Relaxed point defects in ZnP2 (P41212)

Each is one defect in a periodic cell, named by the atoms that it adds and removes. Nearby atoms may have rearranged, and its site needn't be the most stable one. Unless it was free, the lattice is the bulk crystal's, which may come from another functional.

One Zn vacancy (P64Zn31, charge +2), relaxed in r2SCAN+rVV10:
95
Lattice="10.0821 0 0 0 10.0821 0 0 0 18.3737" pbc="T T T"
Zn 5.842 3.211 0.936
Zn 0.804 8.244 0.935
Zn 5.823 8.289 0.952
P 9.216 1.507 1.074
P 4.094 1.6 1.067
P 4.164 6.593 1.113
P 9.2 6.579 1.145
P 7.661 2.426 2.23
P 2.472 2.496 2.218
P 0.006 4.946 2.287
P 5.012 4.94 2.312
P 2.582 7.494 2.294
P 7.576 7.471 2.309
P 9.985 9.956 2.274
P 4.967 10.052 2.294
P 3.388 4.052 3.449
P 8.533 4.076 3.493
P 3.425 9.132 3.506
P 8.422 9.091 3.527
Zn 1.689 0.69 3.638
Zn 6.771 0.717 3.656
Zn 6.788 5.714 3.675
Zn 1.761 5.767 3.686
Zn 4.321 3.297 5.52
Zn 9.378 3.297 5.515
Zn 4.343 8.348 5.507
Zn 9.363 8.348 5.526
P 0.966 1.607 5.677
P 6.015 1.622 5.667
P 6.021 6.649 5.675
P 0.948 6.659 5.684
P 0.074 0.043 6.88
P 5.127 0.052 6.862
P 2.589 2.471 6.895
P 7.637 2.481 6.895
P 0.073 5.082 6.885
P 5.106 5.089 6.863
P 2.592 7.519 6.881
P 7.63 7.517 6.91
P 3.504 0.912 8.093
P 8.54 0.922 8.105
P 8.533 5.95 8.108
P 3.5 5.963 8.095
Zn 1.826 4.268 8.25
Zn 6.855 4.254 8.244
Zn 1.822 9.306 8.244
Zn 6.863 9.31 8.248
Zn 4.262 1.826 10.12
Zn 9.31 1.827 10.117
Zn 4.249 6.86 10.128
Zn 9.307 6.863 10.121
P 0.919 3.506 10.266
P 5.953 3.51 10.272
P 0.919 8.54 10.265
P 5.944 8.545 10.273
P 0.042 0.074 11.489
P 5.089 0.081 11.501
P 2.477 2.597 11.468
P 7.521 2.596 11.473
P 0.036 5.114 11.494
P 5.087 5.12 11.502
P 2.471 7.635 11.481
P 7.515 7.641 11.471
P 1.61 0.972 12.68
P 6.662 0.973 12.696
P 1.6 6.001 12.698
P 6.658 6.022 12.697
Zn 3.298 4.332 12.857
Zn 8.34 4.343 12.852
Zn 3.296 9.382 12.855
Zn 8.348 9.375 12.85
Zn 0.694 1.713 14.687
Zn 5.762 1.732 14.707
Zn 0.706 6.799 14.701
Zn 5.744 6.785 14.71
P 4.079 3.416 14.869
P 9.124 3.418 14.857
P 4.07 8.478 14.869
P 9.087 8.452 14.885
P 2.434 2.553 16.067
P 7.499 2.576 16.089
P 10.008 4.935 16.14
P 4.979 4.995 16.066
P 2.447 7.617 16.094
P 7.477 7.594 16.119
P 4.971 10.047 16.066
P 10.004 10.021 16.056
P 1.631 4.189 17.225
P 6.586 4.131 17.299
P 1.543 9.17 17.294
P 6.577 9.17 17.306
Zn 3.221 0.774 17.441
Zn 8.276 0.779 17.427
Zn 8.253 5.835 17.494
Zn 3.29 5.878 17.454

One Zn vacancy (P64Zn31, charge -2), relaxed in r2SCAN+rVV10:
95
Lattice="10.0821 0 0 0 10.0821 0 0 0 18.3737" pbc="T T T"
Zn 5.813 8.244 0.936
Zn 0.77 8.254 0.942
Zn 5.825 3.196 0.951
P 4.105 1.551 1.104
P 9.224 1.564 1.07
P 9.194 6.545 1.108
P 4.122 6.559 1.09
P 2.486 2.549 2.145
P 0.019 4.859 2.201
P 7.636 2.411 2.261
P 5.004 4.95 2.327
P 2.565 7.481 2.289
P 7.608 7.474 2.27
P 4.995 9.993 2.303
P 10.01 10.006 2.288
Zn 1.738 0.779 3.545
P 3.429 4.03 3.497
P 8.521 4.07 3.455
P 3.423 9.121 3.505
P 8.465 9.086 3.504
Zn 6.79 0.693 3.629
Zn 1.705 5.699 3.612
Zn 6.817 5.721 3.636
Zn 4.348 3.298 5.501
Zn 9.39 3.305 5.473
Zn 4.345 8.344 5.506
Zn 9.389 8.337 5.503
P 1.005 1.613 5.644
P 6.038 1.607 5.664
P 0.991 6.643 5.658
P 6.042 6.648 5.664
P 0.102 0.052 6.849
P 5.138 0.05 6.87
P 2.61 2.479 6.901
P 7.657 2.484 6.89
P 0.091 5.084 6.862
P 5.137 5.088 6.863
P 2.607 7.516 6.898
P 7.654 7.52 6.906
P 3.517 0.917 8.103
P 8.566 0.921 8.089
P 3.52 5.958 8.098
P 8.561 5.956 8.104
Zn 1.828 4.267 8.242
Zn 6.873 4.265 8.241
Zn 1.828 9.307 8.239
Zn 6.878 9.311 8.246
Zn 4.267 1.829 10.123
Zn 9.312 1.831 10.114
Zn 4.269 6.875 10.115
Zn 9.309 6.87 10.123
P 0.921 3.52 10.272
P 5.96 3.518 10.267
P 0.918 8.562 10.267
P 5.963 8.562 10.271
P 0.046 0.095 11.505
P 5.088 0.092 11.51
P 2.479 2.608 11.473
P 7.522 2.608 11.464
P 0.051 5.136 11.509
P 5.088 5.137 11.498
P 2.48 7.652 11.465
P 7.521 7.65 11.472
P 1.605 0.994 12.712
P 6.653 0.994 12.706
P 1.612 6.04 12.71
P 6.645 6.035 12.706
Zn 3.305 4.347 12.863
Zn 8.34 4.346 12.863
Zn 3.296 9.385 12.866
Zn 8.343 9.387 12.865
Zn 5.736 1.753 14.734
Zn 0.691 6.769 14.75
Zn 5.73 6.776 14.745
Zn 0.698 1.752 14.753
P 4.058 3.435 14.869
P 9.092 3.439 14.875
P 4.046 8.464 14.878
P 9.099 8.473 14.873
P 2.418 2.604 16.117
P 7.477 2.564 16.109
P 4.933 5 16.082
P 10.025 4.981 16.085
P 2.435 7.592 16.122
P 7.479 7.6 16.101
P 4.943 10.04 16.063
P 9.98 10.043 16.076
P 6.567 4.133 17.299
P 1.53 9.174 17.294
P 6.558 9.164 17.285
Zn 3.207 0.816 17.449
P 1.444 4.031 17.418
Zn 8.246 0.776 17.506
Zn 3.129 5.728 17.483
Zn 8.283 5.815 17.458

One Zn vacancy (P64Zn31, charge +1, atomic moments summing to 1.6 μB), relaxed in r2SCAN+rVV10:
95
Lattice="10.0821 0 0 0 10.0821 0 0 0 18.3737" pbc="T T T"
Zn 5.833 3.211 0.936
Zn 0.799 8.241 0.924
Zn 5.817 8.268 0.945
P 4.117 1.568 1.078
P 9.211 1.551 1.093
P 4.146 6.58 1.107
P 9.204 6.551 1.115
P 2.53 2.484 2.247
P 7.622 2.428 2.284
P 10.076 4.89 2.253
P 5.023 4.952 2.314
P 2.571 7.487 2.289
P 7.612 7.474 2.282
P 4.979 10.018 2.312
P 10.003 9.986 2.268
P 3.428 4.052 3.476
P 8.494 4.067 3.498
P 3.421 9.115 3.511
P 8.457 9.091 3.512
Zn 1.716 0.708 3.633
Zn 6.77 0.7 3.663
Zn 1.763 5.738 3.661
Zn 6.796 5.735 3.671
Zn 4.335 3.29 5.523
Zn 9.376 3.296 5.521
Zn 4.339 8.342 5.518
Zn 9.377 8.342 5.523
P 0.971 1.611 5.669
P 6.019 1.609 5.676
P 0.957 6.639 5.667
P 6.025 6.655 5.673
P 0.08 0.042 6.867
P 5.124 0.04 6.87
P 2.595 2.468 6.896
P 7.638 2.475 6.899
P 0.073 5.076 6.876
P 5.119 5.089 6.861
P 2.591 7.51 6.882
P 7.64 7.521 6.905
P 3.508 0.911 8.099
P 8.552 0.918 8.102
P 3.503 5.956 8.09
P 8.544 5.957 8.105
Zn 1.824 4.263 8.246
Zn 6.863 4.261 8.245
Zn 1.821 9.301 8.241
Zn 6.867 9.31 8.251
Zn 4.264 1.824 10.123
Zn 9.309 1.825 10.122
Zn 4.259 6.863 10.125
Zn 9.306 6.866 10.125
P 0.919 3.509 10.267
P 5.954 3.512 10.267
P 0.917 8.548 10.267
P 5.953 8.55 10.269
P 0.041 0.079 11.499
P 5.082 0.081 11.502
P 2.479 2.601 11.469
P 7.517 2.6 11.466
P 0.039 5.12 11.496
P 5.082 5.122 11.503
P 2.473 7.638 11.474
P 7.515 7.643 11.469
P 1.611 0.977 12.688
P 6.651 0.98 12.694
P 1.604 6.012 12.695
P 6.65 6.024 12.698
Zn 8.336 4.343 12.845
Zn 3.298 4.338 12.857
Zn 3.299 9.38 12.856
Zn 8.339 9.379 12.851
Zn 0.7 1.739 14.695
Zn 5.74 1.743 14.706
Zn 0.705 6.794 14.706
Zn 5.744 6.786 14.717
P 4.06 3.436 14.877
P 9.108 3.429 14.855
P 4.066 8.481 14.883
P 9.093 8.466 14.877
P 10.017 10.033 16.048
P 2.422 2.566 16.089
P 7.484 2.58 16.083
P 4.964 5.004 16.074
P 9.999 4.971 16.093
P 2.446 7.606 16.098
P 7.477 7.617 16.115
P 4.961 10.055 16.072
P 6.581 4.13 17.298
P 1.551 4.153 17.275
P 1.54 9.171 17.293
P 6.58 9.188 17.313
Zn 3.213 0.791 17.443
Zn 8.287 0.8 17.415
Zn 3.244 5.84 17.463
Zn 8.256 5.832 17.456

One Zn vacancy (P64Zn31, charge -1, atomic moments summing to 0.5 μB), relaxed in r2SCAN+rVV10:
95
Lattice="10.0821 0 0 0 10.0821 0 0 0 18.3737" pbc="T T T"
Zn 5.824 3.197 0.943
Zn 0.785 8.256 0.94
Zn 5.817 8.257 0.941
P 9.204 1.505 1.048
P 4.101 1.557 1.107
P 4.14 6.564 1.1
P 9.197 6.564 1.094
P 7.66 2.414 2.231
P 2.483 2.539 2.158
P 0.027 4.929 2.232
P 5.011 4.94 2.329
P 2.581 7.494 2.286
P 7.603 7.465 2.274
P 5.004 10.007 2.305
P 10.008 9.985 2.288
P 3.439 4.018 3.498
P 8.546 4.072 3.459
P 3.434 9.13 3.508
P 8.46 9.073 3.51
Zn 6.801 0.699 3.637
Zn 1.742 0.767 3.557
Zn 1.786 5.721 3.642
Zn 6.814 5.715 3.642
Zn 4.348 3.294 5.513
Zn 9.399 3.294 5.49
Zn 4.349 8.339 5.506
Zn 9.383 8.334 5.514
P 1.004 1.604 5.647
P 6.037 1.607 5.665
P 0.98 6.64 5.662
P 6.043 6.643 5.666
P 0.1 0.046 6.851
P 5.139 0.044 6.865
P 2.61 2.472 6.899
P 7.656 2.481 6.889
P 0.089 5.078 6.867
P 5.137 5.084 6.866
P 2.606 7.511 6.889
P 7.651 7.515 6.91
P 3.518 0.91 8.099
P 8.568 0.919 8.089
P 3.519 5.956 8.095
P 8.56 5.952 8.106
Zn 1.831 4.262 8.244
Zn 6.873 4.262 8.244
Zn 1.828 9.303 8.239
Zn 6.877 9.312 8.248
Zn 4.265 1.827 10.123
Zn 9.311 1.829 10.116
Zn 4.267 6.87 10.118
Zn 9.309 6.87 10.124
P 0.919 3.517 10.27
P 5.958 3.516 10.268
P 0.917 8.561 10.269
P 5.958 8.56 10.271
P 0.045 0.093 11.507
P 5.086 0.091 11.509
P 2.477 2.605 11.472
P 7.519 2.605 11.467
P 0.045 5.13 11.504
P 5.083 5.129 11.503
P 2.478 7.649 11.467
P 7.517 7.648 11.47
P 1.607 0.992 12.712
P 6.648 0.995 12.708
P 1.61 6.03 12.699
P 6.646 6.03 12.702
Zn 3.299 4.34 12.867
Zn 8.338 4.344 12.859
Zn 3.297 9.384 12.861
Zn 8.337 9.387 12.857
Zn 0.695 1.751 14.745
Zn 5.723 1.755 14.734
Zn 0.698 6.792 14.722
Zn 5.723 6.775 14.729
P 4.025 3.435 14.899
P 9.093 3.439 14.873
P 4.042 8.466 14.879
P 9.093 8.471 14.864
P 7.471 2.577 16.105
P 4.929 5.006 16.085
P 10.016 4.996 16.075
P 2.432 7.595 16.121
P 7.469 7.608 16.09
P 4.936 10.041 16.067
P 9.986 10.035 16.063
P 2.391 2.592 16.151
P 6.561 4.14 17.301
P 1.526 9.172 17.295
P 6.552 9.163 17.286
P 1.438 4.1 17.403
Zn 8.265 5.83 17.433
Zn 3.207 0.804 17.462
Zn 8.241 0.768 17.455
Zn 3.158 5.763 17.492

One P vacancy (P63Zn32, charge +1), relaxed in r2SCAN+rVV10:
95
Lattice="10.0821 0 0 0 10.0821 0 0 0 18.3737" pbc="T T T"
Zn 0.915 2.867 0.7
Zn 5.847 3.188 0.928
Zn 5.81 8.257 0.92
P 9.182 1.449 1.049
Zn 0.71 8.054 1.015
P 4.129 1.534 1.074
P 4.159 6.543 1.08
P 9.071 6.207 1.438
P 7.772 2.622 2.241
P 2.557 2.405 2.293
P 5.023 4.924 2.312
P 2.614 7.455 2.294
P 7.554 7.499 2.302
P 10.039 9.921 2.298
P 5.034 10.024 2.293
P 8.739 4.394 3.142
P 3.442 4.029 3.486
P 3.478 9.107 3.504
P 8.435 9.119 3.504
Zn 6.826 0.812 3.624
Zn 1.745 0.645 3.657
Zn 6.774 5.739 3.691
Zn 2.023 5.839 3.874
Zn 9.455 3.421 5.375
Zn 4.331 3.334 5.536
Zn 4.372 8.363 5.531
Zn 9.329 8.401 5.532
P 0.991 1.634 5.629
P 6.011 1.665 5.634
P 0.942 6.713 5.706
P 6.028 6.656 5.7
P 7.658 2.566 6.789
P 0.075 0.098 6.851
P 5.137 0.093 6.851
P 2.59 2.506 6.884
P 0.074 5.119 6.874
P 5.104 5.107 6.892
P 7.63 7.549 6.93
P 2.602 7.563 6.904
P 8.545 1.018 8.044
P 3.51 0.951 8.083
P 3.484 5.984 8.107
P 8.541 5.976 8.11
Zn 6.866 4.271 8.243
Zn 1.813 9.356 8.248
Zn 1.812 4.278 8.252
Zn 6.872 9.379 8.25
Zn 4.256 1.835 10.124
Zn 9.287 1.842 10.113
Zn 4.259 6.882 10.126
Zn 9.304 6.875 10.128
P 0.902 3.517 10.266
P 5.954 3.513 10.265
P 0.905 8.564 10.261
P 5.954 8.571 10.257
P 0.022 0.09 11.496
P 5.068 0.087 11.499
P 2.462 2.606 11.465
P 7.507 2.604 11.475
P 0.033 5.129 11.5
P 5.078 5.133 11.496
P 2.464 7.653 11.467
P 7.509 7.653 11.463
P 1.594 0.985 12.692
P 6.636 0.98 12.697
P 1.6 6.026 12.692
P 6.647 6.031 12.693
Zn 3.291 4.342 12.847
Zn 8.335 4.343 12.854
Zn 3.287 9.382 12.855
Zn 8.327 9.378 12.86
Zn 0.678 1.721 14.718
Zn 5.711 1.721 14.709
Zn 0.67 6.759 14.708
Zn 5.746 6.763 14.728
P 4.031 3.405 14.866
P 9.079 3.423 14.878
P 4.041 8.449 14.871
P 9.064 8.434 14.885
P 2.413 2.545 16.106
P 7.459 2.539 16.088
P 4.945 4.968 16.05
P 9.955 4.995 16.088
P 2.418 7.568 16.09
P 4.92 10.023 16.07
P 9.985 9.995 16.07
P 7.481 7.561 16.166
P 6.546 4.093 17.283
P 1.524 4.152 17.276
P 1.467 9.072 17.34
P 6.548 9.161 17.294
Zn 8.23 0.747 17.411
Zn 3.233 5.815 17.432
Zn 3.162 0.721 17.461
Zn 8.25 5.754 17.579

One P vacancy (P63Zn32, charge -1), relaxed in r2SCAN+rVV10:
95
Lattice="10.0821 0 0 0 10.0821 0 0 0 18.3737" pbc="T T T"
Zn 0.679 8.254 0.839
Zn 0.723 3.11 0.89
Zn 5.873 3.225 0.991
Zn 5.879 8.245 0.961
P 9.104 1.493 1.087
P 4.123 1.564 1.091
P 9.34 6.47 1.097
P 4.163 6.579 1.118
P 7.7 7.401 2.189
P 2.544 7.512 2.223
P 2.533 2.454 2.284
P 4.995 10.006 2.305
P 10.044 9.982 2.295
P 7.653 2.466 2.375
P 5.036 4.967 2.366
P 8.749 4.029 3.426
P 3.429 4.057 3.5
P 8.468 9.039 3.457
P 3.425 9.105 3.499
Zn 6.808 0.668 3.638
Zn 7.014 5.629 3.639
Zn 1.72 0.698 3.669
Zn 1.869 5.82 3.705
Zn 4.338 3.274 5.519
Zn 9.304 3.271 5.503
Zn 4.365 8.301 5.486
Zn 9.344 8.341 5.502
P 6.062 6.604 5.618
P 0.96 1.599 5.694
P 6.025 1.577 5.669
P 0.924 6.624 5.676
P 5.131 5.073 6.847
P 0.071 0.021 6.874
P 5.118 0.013 6.862
P 7.623 2.446 6.929
P 2.595 2.456 6.909
P 0.063 5.045 6.882
P 2.588 7.499 6.865
P 7.627 7.498 6.899
P 3.506 0.889 8.101
P 8.535 0.884 8.119
P 8.544 5.948 8.109
P 3.512 5.951 8.074
Zn 1.827 4.26 8.242
Zn 6.858 4.258 8.241
Zn 1.818 9.286 8.236
Zn 6.856 9.281 8.246
Zn 4.254 1.825 10.113
Zn 9.298 1.831 10.116
Zn 4.249 6.87 10.102
Zn 9.292 6.873 10.121
P 0.909 3.521 10.269
P 5.941 3.518 10.264
P 0.904 8.557 10.268
P 5.94 8.556 10.271
P 0.037 0.097 11.501
P 5.075 0.095 11.504
P 2.47 2.61 11.468
P 7.504 2.611 11.462
P 0.035 5.135 11.502
P 5.069 5.134 11.496
P 2.469 7.65 11.461
P 7.501 7.65 11.469
P 1.604 0.993 12.701
P 6.637 1 12.705
P 1.604 6.034 12.696
P 6.634 6.028 12.697
Zn 8.328 9.394 12.849
Zn 3.293 4.347 12.861
Zn 8.329 4.346 12.851
Zn 3.292 9.387 12.852
Zn 0.69 1.769 14.718
Zn 5.724 1.771 14.732
Zn 0.695 6.803 14.713
Zn 5.724 6.79 14.718
P 9.084 3.447 14.869
P 4.034 3.466 14.899
P 4.045 8.483 14.864
P 9.089 8.489 14.858
P 9.961 5.036 16.047
P 9.981 10.066 16.045
P 2.404 2.613 16.128
P 7.462 2.6 16.115
P 4.946 5.024 16.097
P 2.427 7.632 16.102
P 7.461 7.622 16.075
P 4.935 10.06 16.056
P 1.481 4.198 17.315
P 6.583 4.173 17.326
P 1.528 9.218 17.271
P 6.547 9.175 17.278
Zn 3.207 0.815 17.445
Zn 8.229 0.773 17.431
Zn 3.213 5.863 17.482
Zn 8.303 5.917 17.5

One P vacancy (P63Zn32, charge -3), relaxed in r2SCAN+rVV10:
95
Lattice="10.0821 0 0 0 10.0821 0 0 0 18.3737" pbc="T T T"
Zn 0.808 8.253 0.945
Zn 1.017 3.123 0.99
Zn 5.845 8.139 1.013
P 9.174 1.565 1.056
Zn 5.268 3.076 1.086
P 4.127 6.495 1.14
P 9.261 6.493 1.092
P 3.069 1.966 1.259
P 7.536 2.43 2.191
P 5.089 9.918 2.223
P 0.058 4.884 2.333
P 2.587 7.503 2.304
P 7.71 7.456 2.271
P 0.032 10.057 2.281
P 4.937 4.947 2.486
Zn 2.104 0.874 3.218
P 8.479 4.027 3.439
P 3.567 9.085 3.484
P 8.574 9.109 3.481
Zn 6.788 0.622 3.59
P 3.332 4.071 3.637
Zn 6.824 5.742 3.634
Zn 1.811 5.781 3.73
Zn 9.448 3.291 5.441
P 1.134 1.65 5.529
Zn 4.385 3.388 5.534
Zn 4.373 8.33 5.507
Zn 9.426 8.378 5.509
P 6.061 1.629 5.631
P 1.002 6.701 5.708
P 6.079 6.654 5.697
P 0.19 0.111 6.773
P 0.114 5.099 6.847
P 5.172 0.066 6.856
P 2.658 2.505 6.898
P 7.69 2.502 6.859
P 5.197 5.111 6.936
P 2.642 7.535 6.933
P 7.691 7.544 6.915
P 8.63 0.946 8.035
P 3.545 0.929 8.092
P 3.529 5.961 8.123
P 8.598 5.965 8.101
Zn 1.838 4.265 8.234
Zn 1.851 9.338 8.229
Zn 6.921 9.348 8.235
Zn 6.933 4.268 8.257
Zn 4.267 1.835 10.115
Zn 9.305 1.83 10.093
Zn 4.27 6.89 10.119
Zn 9.315 6.876 10.121
P 0.907 3.525 10.263
P 5.968 3.521 10.266
P 0.917 8.574 10.256
P 5.965 8.581 10.256
P 0.034 0.096 11.499
P 5.078 0.096 11.512
P 2.467 2.612 11.461
P 7.512 2.599 11.471
P 0.036 5.132 11.512
P 5.085 5.142 11.495
P 2.471 7.663 11.47
P 7.511 7.652 11.462
P 1.591 1 12.703
P 6.635 0.989 12.726
P 1.605 6.036 12.7
P 6.635 6.044 12.71
Zn 3.298 4.348 12.851
Zn 8.318 4.344 12.865
Zn 3.29 9.391 12.883
Zn 8.33 9.383 12.86
Zn 0.632 1.744 14.719
Zn 0.659 6.769 14.719
Zn 5.681 1.705 14.772
Zn 5.706 6.775 14.759
P 4.019 3.421 14.855
P 9.004 3.413 14.883
P 9.056 8.448 14.867
P 4.032 8.486 14.912
P 9.921 4.994 16.038
P 7.401 2.545 16.147
P 2.378 2.565 16.06
P 4.911 4.974 16.08
P 2.405 7.576 16.104
P 7.45 7.58 16.127
P 9.951 10.018 16.054
P 4.881 10.048 16.181
P 1.458 4.118 17.257
P 1.495 9.148 17.269
P 6.537 9.124 17.339
P 6.424 4.039 17.406
Zn 8.222 0.748 17.475
Zn 8.19 5.744 17.506
Zn 3.165 5.771 17.496
Zn 3.12 0.829 17.628

One interstitial Zn atom (P64Zn33, charge -2), loosely relaxed in r2SCAN+rVV10:
97
Lattice="10.0821 0 0 0 10.0821 0 0 0 18.3737" pbc="T T T"
Zn 6.036 3.217 0.812
P 4.402 1.495 0.935
Zn 0.798 3.279 0.936
Zn 0.774 8.245 0.891
Zn 5.838 8.282 0.884
P 4.214 6.615 0.988
P 9.219 1.521 1.089
P 9.106 6.633 1.063
P 5.078 4.984 2.09
Zn 3.542 3.254 2.193
P 2.605 7.512 2.194
P 5.068 10.008 2.238
P 7.676 2.46 2.29
P 10.013 5.051 2.254
P 7.546 7.502 2.279
P 10.047 9.927 2.306
P 1.521 2.652 3.055
P 3.473 9.102 3.447
P 8.497 4.096 3.507
P 8.455 9.091 3.505
Zn 6.792 0.709 3.627
Zn 6.728 5.684 3.593
Zn 1.672 5.952 3.632
Zn 1.713 0.493 3.767
P 2.537 3.972 4.406
Zn 9.468 3.247 5.479
Zn 4.346 8.321 5.474
Zn 4.358 3.226 5.578
Zn 9.307 8.406 5.577
P 6.042 1.584 5.673
P 6.011 6.606 5.653
P 0.901 6.77 5.681
P 0.997 1.495 5.813
P 0.111 5.093 6.812
P 5.126 0.008 6.869
P 7.663 2.466 6.89
P 5.133 5.052 6.879
P 2.6 7.521 6.872
P 7.597 7.489 6.91
P 2.643 2.364 7.014
P 0.058 10.065 7.025
P 3.5 5.948 8.071
P 8.57 5.933 8.069
P 3.539 0.794 8.206
P 8.507 0.91 8.159
Zn 1.835 4.241 8.184
Zn 6.896 4.252 8.231
Zn 6.852 9.292 8.241
Zn 1.857 9.227 8.299
Zn 4.316 1.811 10.134
Zn 9.328 1.836 10.118
Zn 4.271 6.864 10.079
Zn 9.312 6.856 10.076
P 0.942 3.515 10.237
P 5.992 3.502 10.262
P 0.93 8.516 10.293
P 5.963 8.546 10.264
P 2.506 2.609 11.439
P 7.541 7.643 11.441
P 0.079 0.088 11.485
P 5.127 0.084 11.511
P 7.552 2.609 11.474
P 0.072 5.131 11.47
P 5.111 5.129 11.472
P 2.507 7.628 11.472
P 1.65 0.986 12.673
P 6.701 0.975 12.693
P 1.634 6.009 12.691
P 6.678 6.024 12.673
Zn 3.332 4.338 12.827
Zn 8.38 4.358 12.83
Zn 3.329 9.385 12.828
Zn 8.384 9.379 12.822
Zn 0.763 1.746 14.696
Zn 5.788 1.737 14.694
Zn 0.728 6.783 14.701
Zn 5.772 6.784 14.685
P 4.104 3.422 14.83
P 9.182 3.443 14.82
P 4.095 8.464 14.821
P 9.14 8.481 14.832
P 7.557 2.566 16.024
P 5 4.996 16.017
P 4.986 10.034 16.008
P 10.038 10.049 16.032
P 2.499 2.554 16.079
P 10.054 4.999 16.056
P 2.471 7.612 16.056
P 7.511 7.622 16.052
P 6.665 4.143 17.185
P 6.609 9.187 17.247
P 1.601 4.118 17.283
P 1.572 9.179 17.261
Zn 3.288 0.772 17.441
Zn 8.295 0.791 17.438
Zn 3.268 5.835 17.406
Zn 8.294 5.85 17.41

One interstitial Zn atom (P64Zn33, charge -1, atomic moments summing to 0.5 μB), relaxed in r2SCAN+rVV10:
97
Lattice="10.0821 0 0 0 10.0821 0 0 0 18.3737" pbc="T T T"
P 4.466 1.454 0.849
Zn 6.102 3.189 0.768
Zn 0.777 8.259 0.892
Zn 5.842 8.297 0.891
Zn 0.722 3.274 0.951
P 4.216 6.617 0.999
P 9.192 1.511 1.088
P 9.101 6.649 1.061
P 5.236 5.038 2.037
Zn 3.775 3.269 2.093
P 2.607 7.521 2.199
P 7.676 2.456 2.311
P 10.007 5.069 2.253
P 7.559 7.524 2.297
P 10.05 9.948 2.317
P 5.063 10.024 2.254
P 1.762 2.604 2.937
P 8.525 4.091 3.514
P 3.476 9.097 3.453
P 8.46 9.116 3.518
Zn 6.787 5.716 3.632
Zn 1.639 5.977 3.623
Zn 6.78 0.723 3.657
Zn 1.718 0.488 3.789
P 2.763 4.043 4.135
Zn 9.442 3.255 5.509
Zn 4.35 8.32 5.48
Zn 9.311 8.392 5.573
P 5.995 1.609 5.681
Zn 4.281 3.247 5.661
P 6.004 6.602 5.666
P 0.911 6.742 5.693
P 0.968 1.497 5.797
P 0.098 5.092 6.841
P 5.115 0.016 6.868
P 7.64 2.471 6.894
P 5.113 5.065 6.906
P 2.598 7.529 6.879
P 7.597 7.487 6.914
P 2.579 2.375 7.041
P 0.031 10.073 7.01
P 8.556 5.934 8.085
P 3.488 5.966 8.096
P 3.518 0.812 8.184
P 8.485 0.916 8.158
Zn 1.819 4.267 8.24
Zn 6.878 4.254 8.247
Zn 6.838 9.286 8.249
Zn 1.829 9.237 8.299
Zn 4.296 1.81 10.132
Zn 9.311 1.83 10.129
Zn 4.262 6.86 10.113
Zn 9.309 6.852 10.094
P 0.919 3.512 10.26
P 5.978 3.496 10.268
P 0.919 8.515 10.296
P 5.952 8.539 10.269
P 2.492 2.602 11.444
P 7.53 7.635 11.445
P 0.063 0.081 11.489
P 5.105 0.076 11.508
P 7.537 2.604 11.481
P 0.058 5.13 11.488
P 5.098 5.117 11.486
P 2.491 7.628 11.481
P 1.636 0.979 12.674
P 6.681 0.966 12.688
P 1.625 6.006 12.699
P 6.669 6.016 12.676
Zn 3.315 4.329 12.837
Zn 8.368 4.351 12.842
Zn 3.312 9.379 12.84
Zn 8.366 9.37 12.827
Zn 0.758 1.742 14.695
Zn 5.774 1.731 14.687
Zn 0.723 6.773 14.71
Zn 5.763 6.774 14.684
P 4.091 3.416 14.838
P 9.189 3.441 14.824
P 4.085 8.446 14.823
P 9.133 8.472 14.833
P 7.558 2.554 16.004
P 4.994 4.987 16.018
P 4.981 10.02 15.994
P 10.028 10.044 16.029
P 2.487 2.548 16.086
P 10.057 4.989 16.076
P 2.466 7.596 16.064
P 7.503 7.612 16.05
P 6.677 4.14 17.159
P 6.601 9.181 17.241
P 1.597 4.104 17.312
P 1.561 9.171 17.256
Zn 3.269 0.75 17.401
Zn 8.28 0.783 17.423
Zn 3.272 5.822 17.417
Zn 8.292 5.852 17.408
